Relaxed surfaces of AgPd2Se3 (P-3m1)

Miller indices refer to the conventional cell with roughly a = 7.5 Å, c = 5.2 Å. A slab's termination, or an adsorbate's site, needn't be the most stable one. Unless it was free, the lattice is the bulk crystal's, which may come from another functional.

A (0001) slab (4 Ag, 8 Pd and 12 Se atoms), relaxed in r2SCAN+rVV10:
24
Lattice="7.342 0 0 -3.671 6.3584 0 0 0 23.2306" pbc="T T F"
Ag 0 4.239 7.415
Se 1.835 1.059 7.747
Se 5.507 1.059 7.747
Se 3.671 4.24 7.747
Pd 3.671 0.045 9.018
Pd 1.874 3.157 9.018
Pd 5.468 3.157 9.018
Pd 0 0 9.092
Se 0 2.225 10.32
Se -1.744 5.246 10.32
Se 1.744 5.246 10.32
Ag 3.671 2.119 10.886
Ag 0 4.239 12.345
Se 1.927 1.113 12.911
Se 5.415 1.113 12.911
Se 3.671 4.133 12.911
Pd 0 0 14.139
Pd -1.797 3.202 14.213
Pd 1.797 3.202 14.213
Pd 0 6.314 14.213
Se 0 2.118 15.484
Se -1.836 5.299 15.484
Se 1.836 5.299 15.484
Ag 3.671 2.119 15.815

A (01-11) slab (6 Ag, 12 Pd and 18 Se atoms), relaxed in r2SCAN+rVV10:
36
Lattice="7.342 0 0 3.671 8.1817 0 0 0 26.4044" pbc="T T F"
Se 1.536 0.662 7.749
Se 5.243 1.052 7.892
Se 1.491 3.025 7.995
Ag 4.163 3.21 8.869
Ag 7.13 5.708 9.118
Pd 3.405 0.262 9.32
Pd 7.084 0.333 9.409
Se 3.458 5.69 9.454
Pd 7.056 3.042 9.66
Se 5.322 8.072 10.99
Se 8.863 8.092 10.968
Pd 5.276 5.657 11.144
Pd 8.978 5.654 11.137
Se 1.632 3.231 11.483
Se 5.319 3.225 11.473
Se 7.123 5.759 12.752
Ag 3.441 0.43 13.177
Pd 3.416 3.24 13.202
Pd 7.147 3.24 13.202
Ag 3.441 6.05 13.227
Se 7.123 0.722 13.652
Se 1.632 3.249 14.922
Se 5.319 3.256 14.931
Pd 1.636 0.827 15.268
Pd 5.276 0.824 15.26
Se 5.192 6.57 15.436
Se 8.993 6.59 15.414
Pd 7.056 3.439 16.744
Se 3.458 0.791 16.95
Pd 7.084 6.148 16.996
Pd 3.405 6.218 17.085
Ag 7.13 0.773 17.286
Ag 4.163 3.27 17.535
Se 8.833 3.456 18.41
Se 5.243 5.429 18.513
Se 8.878 5.819 18.656

A (21-31) slab (10 Ag, 20 Pd and 30 Se atoms), relaxed in r2SCAN+rVV10 with the first 23 atoms held:
60
Lattice="8.9675 0 0 -2.9073 12.3085 0 0 0 25.1989" pbc="T T F"
Pd 0.049 5.414 10.632
Pd -1.404 11.569 10.632
Se 0.753 7.75 10.752
Ag 1.949 2 11.047
Se 0.836 11.068 11.466
Se 2.227 4.809 11.555
Pd 4.508 1.065 11.721
Pd 3.055 7.219 11.721
Se 3.882 9.629 11.886
Se 5.274 3.37 11.975
Ag 7.068 0.129 12.394
Se 5.357 6.689 12.689
Pd 7.514 2.87 12.809
Pd 6.06 9.024 12.809
Se -2.204 11.359 12.93
Ag -1.008 5.61 13.225
Se 0.786 2.37 13.643
Se -0.729 8.419 13.733
Pd 1.552 4.674 13.898
Pd 0.098 10.829 13.898
Se 3.833 0.93 14.064
Se 2.317 6.979 14.153
Ag 4.112 3.739 14.572
Se 0.795 2.491 7.109
Se -0.115 6.463 7.061
Se 5.586 10.154 7.31
Pd 0.452 0.095 7.663
Se 4.226 3.675 7.799
Ag -1.818 8.235 7.835
Pd -0.612 4.316 8.106
Pd 2.907 1.615 8.312
Se -0.354 11.499 8.406
Pd 1.64 7.234 8.517
Ag 2.065 4.45 8.814
Ag 1.891 10.002 9.139
Se 5.101 1.125 9.333
Se 3.883 7.486 9.337
Se 6.894 5.79 9.356
Pd 6 3.435 9.463
Pd 4.641 9.81 9.549
Se 5.296 12.117 9.885
Se -0.634 3.029 10.529
Se 2.505 10.362 14.614
Pd 6.068 0.399 14.925
Pd 4.57 6.495 14.983
Se 6.709 2.744 15.148
Ag 5.071 9.118 15.472
Se 6.903 6.115 15.671
Se 5.381 12.179 15.852
Pd -1.214 8.32 16.058
Pd 0.011 2.257 16.22
Se 0.815 4.581 16.235
Se -0.328 10.572 16.442
Ag 1.483 7.878 16.619
Ag 3.973 1.003 16.731
Pd 2.062 10.617 16.947
Pd 2.95 4.216 17.181
Se 3.637 6.536 17.248
Se 4.457 10.689 17.52
Se 1.967 2.077 17.767

A (12-31) slab (10 Ag, 20 Pd and 30 Se atoms), relaxed in r2SCAN+rVV10 with the first 23 atoms held:
60
Lattice="8.9675 0 0 2.9073 12.3085 0 0 0 25.1989" pbc="T T F"
Pd 7.465 2.545 10.634
Ag 1.899 4.509 10.582
Pd 8.918 8.699 10.634
Ag 4.063 0.581 10.687
Se 3.735 11.039 10.757
Se 0.737 2.04 11.466
Se 2.253 8.09 11.555
Pd 4.459 4.349 11.723
Pd 5.913 10.504 11.723
Se 6.666 0.609 11.891
Se 8.181 6.659 11.981
Se 8.091 9.969 12.689
Pd 0 0 12.812
Pd 1.454 6.154 12.812
Ag 4.856 8.118 12.759
Se 3.784 2.34 12.935
Ag 7.019 4.19 12.865
Se 3.694 5.65 13.643
Se 5.209 11.699 13.733
Pd 5.962 1.805 13.901
Pd 7.416 7.959 13.901
Se 9.622 4.219 14.069
Se 11.138 10.268 14.159
Se 6.377 0.664 7.127
Se 4.327 6.881 7.34
Se 5.306 11.898 7.472
Ag 11.62 11.884 7.477
Ag 4.86 9.349 7.685
Pd 8.137 2.186 7.911
Se 1.481 2.962 8.351
Pd 7.692 11.417 8.417
Pd 5.564 5.118 8.539
Se 9.966 7.78 8.466
Se 7.887 4.325 8.992
Pd 2.497 9.578 9.058
Pd 1.47 0.785 9.51
Pd 3.082 6.935 9.511
Se 6.739 9.477 9.654
Se 9.604 10.904 9.677
Se 5.161 2.982 9.845
Se 5.186 6.387 10.584
Se 8.101 1.146 14.865
Ag 7.761 11.664 14.938
Pd 2.888 3.555 15.006
Se 6.909 5.786 15.062
Ag 9.896 7.607 15.067
Pd 4.378 9.905 15.123
Pd 4.98 7.233 15.449
Se 5.193 3.039 15.903
Se 6.597 9.146 15.916
Pd 10.296 11.45 16.08
Pd 8.968 5.034 16.204
Se 2.296 1.488 16.508
Pd 4.595 1.086 17.123
Se 10.104 9.148 17.117
Se 3.527 8.758 17.156
Ag 3.832 11.633 17.159
Ag 8.339 2.511 17.303
Se 1.76 3.76 17.418
Se 6.785 0.586 18.011

A (21-30) slab (10 Ag, 20 Pd and 30 Se atoms), relaxed in r2SCAN+rVV10 with the first 23 atoms held:
60
Lattice="5.149 0 0 0 19.4251 0 0 0 26.0156" pbc="T T F"
Pd 0 0 10.805
Pd 0 9.713 10.805
Se 1.284 7.66 11.123
Se 1.284 17.258 11.222
Se 3.865 5.493 11.54
Ag 3.308 15.263 11.606
Pd 0 3.469 12.006
Pd 0 13.181 12.006
Ag 1.841 11.1 12.407
Se 1.284 1.445 12.473
Se 3.865 9.104 12.791
Se 3.865 18.703 12.89
Pd 0 6.938 13.208
Pd 0 16.65 13.208
Se 1.284 14.597 13.526
Se 1.284 4.771 13.625
Se 3.865 12.43 13.943
Ag 3.308 2.775 14.009
Pd 0 0.694 14.41
Pd 0 10.406 14.41
Ag 1.841 18.038 14.81
Se 1.284 8.382 14.876
Se 3.865 16.042 15.194
Se 4.732 7.956 7.482
Se 4.352 14.728 7.579
Ag 1.852 15.311 7.582
Se 3.53 4.826 8.191
Pd 3.798 10.024 8.428
Pd 1.431 18.09 8.437
Pd 4.993 2.899 8.541
Ag 2.237 7.465 8.478
Pd 0.076 12.586 8.463
Se 1.103 10.387 8.668
Se 1.364 1.036 8.9
Se 4.072 18.055 8.855
Pd 4.806 6.513 9.541
Pd 5.128 15.952 9.586
Ag 1.647 4.504 9.984
Se 1.351 13.989 10.137
Se 3.843 2.117 10.463
Se 3.745 11.693 10.52
Se 3.953 6.227 15.34
Pd 0.028 4.15 15.648
Pd 0.033 13.833 15.556
Se 1.495 2.176 15.756
Se 1.413 11.74 15.909
Ag 3.479 9.608 16.501
Se 4.186 19.37 16.62
Pd 0.217 7.524 16.874
Pd 5.136 17.074 16.99
Pd 1.477 0.211 17.174
Ag 2.03 5.484 17.223
Se 0.982 14.933 17.605
Se 4.047 4.002 17.844
Pd 0.27 11.183 17.902
Se 4.31 13.378 17.878
Se 1.537 9.149 18.195
Se 5.091 5.946 18.771
Ag 3.503 17.651 19.11
Se 1.022 18.057 19.051

A (30-31) slab (12 Ag, 24 Pd and 36 Se atoms), relaxed in r2SCAN+rVV10 with the first 26 atoms held:
72
Lattice="7.342 0 0 -3.671 16.7043 0 0 0 26.1594" pbc="T T F"
Pd 1.835 8.313 11.12
Pd 5.506 8.313 11.12
Ag 0 6.207 11.399
Se 3.671 6.755 11.53
Se 1.76 3.948 11.568
Se 5.582 3.948 11.568
Pd 0 2.341 12.1
Pd 3.671 2.341 12.1
Se 1.76 0.734 12.631
Se 5.582 0.734 12.631
Se 0 14.632 12.669
Ag 3.671 15.18 12.8
Pd -1.835 13.074 13.08
Pd 1.835 13.074 13.08
Ag 0 10.968 13.359
Se -1.76 8.71 13.528
Se 1.76 8.71 13.528
Se 3.671 11.516 13.49
Pd 0 7.102 14.06
Pd 3.671 7.102 14.06
Se 3.671 2.689 14.629
Se 1.76 5.495 14.591
Se 5.582 5.495 14.591
Ag 0 3.237 14.76
Pd 1.835 1.131 15.04
Pd 5.506 1.131 15.04
Se -1.805 10.567 6.811
Se 1.757 11.07 7.223
Se -0.734 14.025 7.707
Pd 3.63 9.605 8.037
Ag 4.371 12.46 8.028
Pd -0.031 9.53 8.102
Pd 1.677 13.347 8.172
Se 1.906 8.002 8.71
Se 5.378 7.986 8.672
Se -0.043 5.015 8.918
Ag 3.561 5.591 9.068
Pd 1.735 3.427 9.249
Pd 5.473 3.489 9.236
Se -1.876 15.667 9.212
Se 1.961 15.635 9.258
Ag -0.177 1.191 9.6
Se 3.631 1.934 9.567
Pd 3.729 14.19 10.116
Pd -0.031 14.225 10.192
Se 0.005 9.869 10.734
Ag 3.668 10.379 10.745
Se -1.877 12.568 10.721
Se 1.945 12.579 10.674
Se 1.794 13.58 15.438
Ag -0.003 15.769 15.414
Se 3.676 16.279 15.425
Se -1.726 13.569 15.485
Pd 3.64 11.923 15.968
Pd 0.058 11.957 16.043
Se 3.631 7.51 16.592
Ag -0.177 8.253 16.56
Pd 1.735 6.016 16.911
Pd 5.473 5.955 16.923
Se -1.71 10.513 16.901
Se 1.795 10.481 16.948
Ag 3.561 3.853 17.091
Se -0.043 4.428 17.241
Se 1.906 1.442 17.45
Se 5.378 1.458 17.487
Pd -1.994 12.801 17.988
Ag 0.7 13.688 18.131
Pd -0.041 16.543 18.122
Pd 3.64 16.618 18.057
Se 2.937 12.123 18.452
Se -1.914 15.078 18.937
Se 1.866 15.581 19.348

A (11-21) slab (8 Ag, 16 Pd and 24 Se atoms), relaxed in r2SCAN+rVV10 with the first 16 atoms held:
48
Lattice="8.9675 0 0 -0.0491 8.9674 0 0 0 26.4142" pbc="T T F"
Ag 7.861 1.893 11.422
Se 3.611 6.76 11.745
Se 6.65 8.251 11.68
Se 2.129 3.705 11.803
Pd 1.454 1.462 12.491
Pd 5.913 5.945 12.491
Se 8.215 5.131 13.236
Se 0.729 8.185 13.178
Se 5.176 3.639 13.301
Ag 4.013 1.03 13.559
Pd 7.416 2.948 13.985
Pd 2.907 7.432 13.985
Ag 1.85 4.866 14.411
Se 6.616 0.765 14.734
Se 0.688 2.257 14.669
Se 5.085 6.678 14.792
Se 4.059 2.62 7.256
Se 7.659 6.306 7.29
Ag 5.865 4.442 7.583
Pd 0.956 5.974 8.119
Pd 5.95 1.465 8.188
Ag 4.834 7.808 8.55
Se 0.647 3.706 8.743
Se 3.262 5.664 8.799
Se 8.08 0.735 9.004
Pd 2.978 3.13 9.489
Pd 7.362 7.39 9.502
Se 6.671 5.184 10.248
Se 2.259 0.761 10.265
Se 5.198 2.225 10.321
Ag 0.937 7.079 10.66
Pd 4.449 0.013 11.011
Pd 8.9 4.433 10.967
Pd 4.424 4.451 15.504
Pd 8.781 8.862 15.487
Se 3.712 2.17 16.006
Se 1.949 7.849 16.211
Pd 6.643 7.528 16.549
Ag 8.002 2.845 16.884
Pd 5.751 1.267 16.975
Se 7.998 5.531 16.952
Pd 1.522 5.623 17.136
Se 3.899 5.43 17.722
Se 7.898 0.286 17.818
Ag 4.083 8.071 17.867
Pd 2.728 3.197 18.063
Se 0.493 4.013 18.672
Se 4.288 1.545 18.93

A (11-22) slab (10 Ag, 20 Pd and 30 Se atoms), relaxed in r2SCAN+rVV10 with the first 20 atoms held:
60
Lattice="8.9675 0 0 0 12.7167 0 0 0 25.0206" pbc="T T F"
Ag 7.019 10.597 10.856
Se 5.258 1.103 11.41
Se 0.778 5.255 11.416
Pd 2.956 0 11.456
Pd 2.956 6.358 11.456
Se 5.135 7.462 11.497
Se 0.654 11.613 11.502
Ag 7.861 2.119 12.057
Pd 1.454 3.179 12.51
Se 8.181 8.565 12.513
Pd 1.454 9.538 12.51
Se 3.694 10.51 12.508
Ag 4.013 4.239 12.964
Se 2.253 7.462 13.518
Se 6.74 11.613 13.523
Pd 8.918 0 13.564
Se 2.129 1.103 13.605
Se 6.616 5.255 13.61
Pd 8.918 6.358 13.564
Ag 4.856 8.478 14.165
Se 7.09 11.684 7.388
Se 7.867 5.746 7.483
Ag 5.188 2.236 8.113
Se 0.911 9.903 8.129
Pd 7.456 9.411 8.249
Se 5.192 8.49 8.29
Pd 7.562 3.559 8.503
Ag 1.11 4.569 8.725
Pd 8.785 11.844 9.126
Se 8.241 7.377 9.231
Pd 5.997 0.017 9.34
Se 3.596 5.265 9.32
Se 3.794 11.666 9.319
Pd 5.968 6.352 9.375
Se 8.076 1.419 9.536
Ag 1.936 8.421 9.957
Se 2.215 2.185 10.369
Pd 4.469 9.543 10.376
Pd 4.403 3.22 10.467
Se 6.596 4.277 10.63
Se 5.166 2.302 14.63
Pd 7.467 3.148 14.592
Se 0.729 4.173 14.633
Pd 7.399 9.511 14.625
Ag 0.919 10.639 15.095
Se 3.67 11.436 15.41
Pd 5.779 12.698 15.64
Se 8.209 1.062 15.698
Pd 5.928 6.418 15.672
Se 8.151 7.417 15.703
Se 3.641 5.594 16.231
Ag 1.906 1.554 16.291
Se 6.496 10.467 16.648
Pd 4.176 3.235 16.701
Pd 4.245 9.437 16.681
Ag 6.708 4.182 16.939
Se 1.852 9.692 17.29
Se 4.498 1.033 17.648
Pd 2.831 11.939 17.551
Se 4.77 7.227 17.667

A (20-21) slab (16 Ag, 32 Pd and 48 Se atoms), relaxed in r2SCAN+rVV10 with the first 24 atoms held:
96
Lattice="12.6472 0 0 4.2622 14.0518 0 0 0 25.2203" pbc="T T F"
Se 6.347 0.072 12.61
Se 7.369 3.44 12.61
Se 8.479 7.098 12.61
Se 9.5 10.466 12.61
Se 12.583 0.019 12.722
Se 14.714 7.045 12.722
Ag 9.017 1.101 12.809
Ag 11.148 8.127 12.809
Pd 5.258 2.241 12.874
Pd 11.582 2.241 12.874
Ag 1.499 3.382 12.94
Pd 6.324 5.754 12.874
Pd 12.647 5.754 12.874
Pd 7.389 9.267 12.874
Pd 13.713 9.267 12.874
Ag 3.63 10.407 12.94
Pd 8.455 12.78 12.874
Pd 14.778 12.78 12.874
Se 10.58 4.463 13.027
Se 12.711 11.489 13.027
Se 3.147 1.042 13.139
Se 4.169 4.411 13.139
Se 5.278 8.068 13.139
Se 6.3 11.437 13.139
Se 11.393 5.96 6.529
Se 12.571 9.783 6.524
Se 3.938 2.607 7.044
Pd 9.444 4.881 7.435
Pd 10.778 8.238 7.424
Pd 1.95 1.329 7.541
Pd 11.547 11.759 7.451
Se 12.505 0.08 7.634
Pd 3.112 4.82 7.558
Se 6.141 9.739 7.584
Se 7.123 4.163 7.655
Se 14.77 7.04 7.665
Se 8.627 7.086 7.7
Pd 4.078 8.49 7.663
Se 9.636 10.386 7.705
Pd 4.979 11.847 7.66
Se 9.992 13.628 7.662
Ag 12.935 4.431 7.797
Ag 5.512 6.208 7.774
Ag 7.476 12.907 7.786
Pd 6.187 1.939 7.91
Ag 14.596 10.424 7.868
Se 8.049 1.392 9.431
Se 2.1 1.352 9.927
Se 3.123 4.692 9.962
Se 5.213 11.826 10.03
Pd 7.275 3.641 10.117
Se 4.2 8.416 10.053
Ag 6.938 9.408 10.127
Pd 10.423 13.996 10.119
Pd 12.561 0.042 10.174
Ag 4.697 2.4 10.181
Pd 13.653 3.506 10.231
Ag 9.889 4.637 10.203
Pd 14.739 7.04 10.206
Pd 8.501 7.071 10.169
Se 10.616 8.282 10.187
Pd 9.534 10.467 10.171
Ag 12.041 11.72 10.227
Pd 15.778 10.598 10.275
Se 11.487 2.368 10.406
Se 12.564 5.685 10.432
Se 6.375 5.875 10.398
Se 13.662 9.369 10.441
Se 8.434 12.642 10.395
Se 14.618 12.765 10.411
Se 11.616 2.165 15.319
Se 12.744 5.755 15.336
Ag 3.008 6.902 15.298
Se 13.793 9.193 15.338
Se 14.853 12.821 15.321
Ag 5.066 13.659 15.277
Se 6.379 5.726 15.429
Pd 11.695 7.954 15.447
Se 8.533 12.766 15.427
Pd 3.318 0.944 15.5
Ag 6.145 1.957 15.454
Pd 4.355 4.389 15.5
Se 4.373 10.191 15.507
Pd 9.517 0.946 15.558
Se 2.322 3.12 15.572
Pd 10.541 4.458 15.574
Se 9.574 6.792 15.612
Pd 5.564 8.071 15.559
Se 10.589 10.107 15.621
Pd 6.546 11.278 15.559
Pd 12.687 11.504 15.598
Se 8.554 3.094 16.151
Se 11.79 13.744 16.17
Ag 8.743 8.856 16.903
Se 6.395 8.331 17.844
Se 7.085 10.601 17.845

A (11-21) slab (16 Ag, 32 Pd and 48 Se atoms), relaxed in r2SCAN+rVV10 with the first 36 atoms held:
96
Lattice="12.6472 0 0 0 12.7167 0 0 0 26.3564" pbc="T T F"
Se 4.169 5.255 11
Se 10.492 11.613 11
Ag 1.499 4.239 11.258
Ag 7.822 10.597 11.258
Pd 5.258 3.179 11.684
Pd 11.582 3.179 11.684
Pd 5.258 9.538 11.684
Pd 11.582 9.538 11.684
Ag 9.017 2.119 12.11
Ag 2.694 8.478 12.11
Se 6.347 1.103 12.368
Se 3.147 2.207 12.433
Se 0.024 7.462 12.368
Se 9.471 8.565 12.433
Se 12.583 1.103 12.491
Se 6.26 7.462 12.491
Pd 4.193 0 13.178
Pd 10.516 0 13.178
Pd 4.193 6.358 13.178
Pd 10.516 6.358 13.178
Se 11.562 4.152 13.924
Se 2.125 5.255 13.866
Se 5.238 10.51 13.924
Se 8.449 11.613 13.866
Se 8.361 5.255 13.989
Se 2.038 11.613 13.989
Ag 5.691 4.239 14.247
Ag 12.015 10.597 14.247
Pd 3.127 3.179 14.673
Pd 9.451 3.179 14.673
Pd 3.127 9.538 14.673
Pd 9.451 9.538 14.673
Ag 0.563 2.119 15.099
Ag 6.886 8.478 15.099
Se 10.54 1.103 15.357
Se 4.216 7.462 15.357
Pd 1.792 12.239 7.355
Se 3.478 3.662 7.658
Se 6.622 5.811 7.799
Se 9.816 9.962 7.839
Se 0.541 5.391 7.927
Se 12.23 11.529 7.922
Se 6.087 11.484 8.072
Ag 3.57 10.518 8.473
Pd 1.238 3.107 8.586
Pd 6.998 3.535 8.633
Pd 7.486 9.533 8.649
Pd 0.831 9.612 8.701
Se 8.32 7.233 8.848
Se 7.909 1.312 8.888
Pd 2.702 5.539 9.012
Ag 4.733 2.002 9.131
Se 2.163 0.949 9.215
Ag 11.054 8.234 9.191
Se 11.794 2.204 9.376
Se 5.373 8.632 9.414
Ag 9.512 3.288 9.622
Se 2.179 7.832 9.642
Pd 0.155 6.424 10.139
Pd 6.275 0.006 10.16
Pd 6.315 6.415 10.211
Pd 12.628 12.693 10.172
Se 10.702 5.364 10.81
Se 1.005 10.559 10.922
Se 7.343 4.209 10.953
Se 4.271 11.628 10.965
Se 7.365 2.149 15.403
Se 10.437 7.447 15.391
Se 1.056 8.516 15.435
Se 4.006 0.994 15.547
Pd 8.394 12.66 16.145
Pd 2.081 6.382 16.185
Pd 8.433 6.352 16.196
Pd 1.906 12.651 16.217
Ag 5.197 3.071 16.734
Se 12.529 11.243 16.714
Se 9.336 10.443 16.942
Se 2.915 4.154 16.98
Se 12.545 5.41 17.141
Ag 9.975 4.357 17.226
Ag 3.654 10.841 17.165
Pd 12.007 0.819 17.345
Se 6.8 5.046 17.468
Se 6.389 11.842 17.509
Pd 7.71 2.823 17.723
Pd 1.231 9.463 17.655
Pd 7.223 9.542 17.707
Pd 0.824 3.251 17.77
Ag 11.138 8.557 17.883
Se 8.621 7.591 18.284
Se 1.52 0.967 18.429
Se 2.479 7.546 18.435
Se 4.892 9.113 18.517
Se 8.086 0.548 18.557
Se 11.23 2.696 18.698
Pd 0.269 6.837 19.002

A (21-32) slab (12 Ag, 24 Pd and 36 Se atoms), relaxed in r2SCAN+rVV10 with the first 28 atoms held:
72
Lattice="8.9675 0 0 -3.0547 15.2578 0 0 0 24.9406" pbc="T T F"
Ag 7.861 0.895 10.629
Pd -0.049 3.494 10.714
Pd 2.907 11.123 10.714
Ag 1.008 6.094 10.798
Se 2.17 8.703 11.057
Se 5.209 10.178 11.285
Se 2.129 2.597 11.357
Pd 1.454 0.262 11.592
Pd 4.41 7.891 11.592
Se -2.276 13.185 11.827
Se 3.611 5.604 11.899
Se 6.65 7.079 12.127
Ag -1.155 9.689 12.385
Pd 5.913 4.659 12.47
Pd -0.098 12.288 12.47
Ag 0.959 14.887 12.555
Se 5.176 2.239 12.813
Se 8.215 3.714 13.042
Se 2.08 11.391 13.114
Pd 7.416 1.427 13.349
Pd 1.404 9.056 13.349
Se 0.729 6.721 13.583
Se 3.562 14.398 13.656
Se 0.688 0.615 13.884
Ag 1.85 3.224 14.142
Pd 2.907 5.824 14.227
Pd 5.864 13.453 14.227
Ag 3.964 8.423 14.312
Se 4.004 3.991 7.229
Ag 6.528 4.701 7.415
Pd 5.539 1.985 7.61
Se -0.463 6.315 7.634
Se 7.486 0.612 7.978
Pd 1.727 5.412 8.232
Pd 4.105 13.487 8.235
Se 3.801 11.077 8.318
Se 0.726 3.239 8.356
Se 2.808 7.593 8.438
Pd 2.979 2.451 8.987
Pd 5.897 10.061 9.021
Ag 4.695 6.08 9.133
Ag -2.299 12.726 9.142
Se -0.995 15.147 9.265
Se 5.073 1.466 9.838
Pd 7.45 6.75 9.845
Se -0.982 9.127 9.755
Pd 1.264 14.402 9.898
Se 6.713 4.4 10.146
Se 0.573 12.062 10.111
Se 3.478 13.59 10.524
Se 5.274 10.946 14.465
Se -0.788 12.584 14.802
Se 5.094 4.895 14.873
Pd -1.416 10.272 15.028
Se 3.912 0.105 15.125
Pd 4.385 2.554 15.12
Se 6.668 8.025 15.455
Se 0.848 9.522 15.738
Ag 2.564 11.76 15.788
Pd 1.908 1.153 15.997
Ag 6.919 2.212 16.011
Pd -0.075 7.075 16.014
Pd 2.986 14.618 15.985
Se 2.085 6.041 16.542
Se -0.897 4.854 16.602
Se 5.046 13.587 16.641
Pd 1.255 3.792 16.928
Pd 5.137 11.209 16.86
Ag 3.806 7.688 17.089
Se 0.01 1.749 17.43
Se 3.349 2.531 17.375
Se 5.859 8.943 17.562
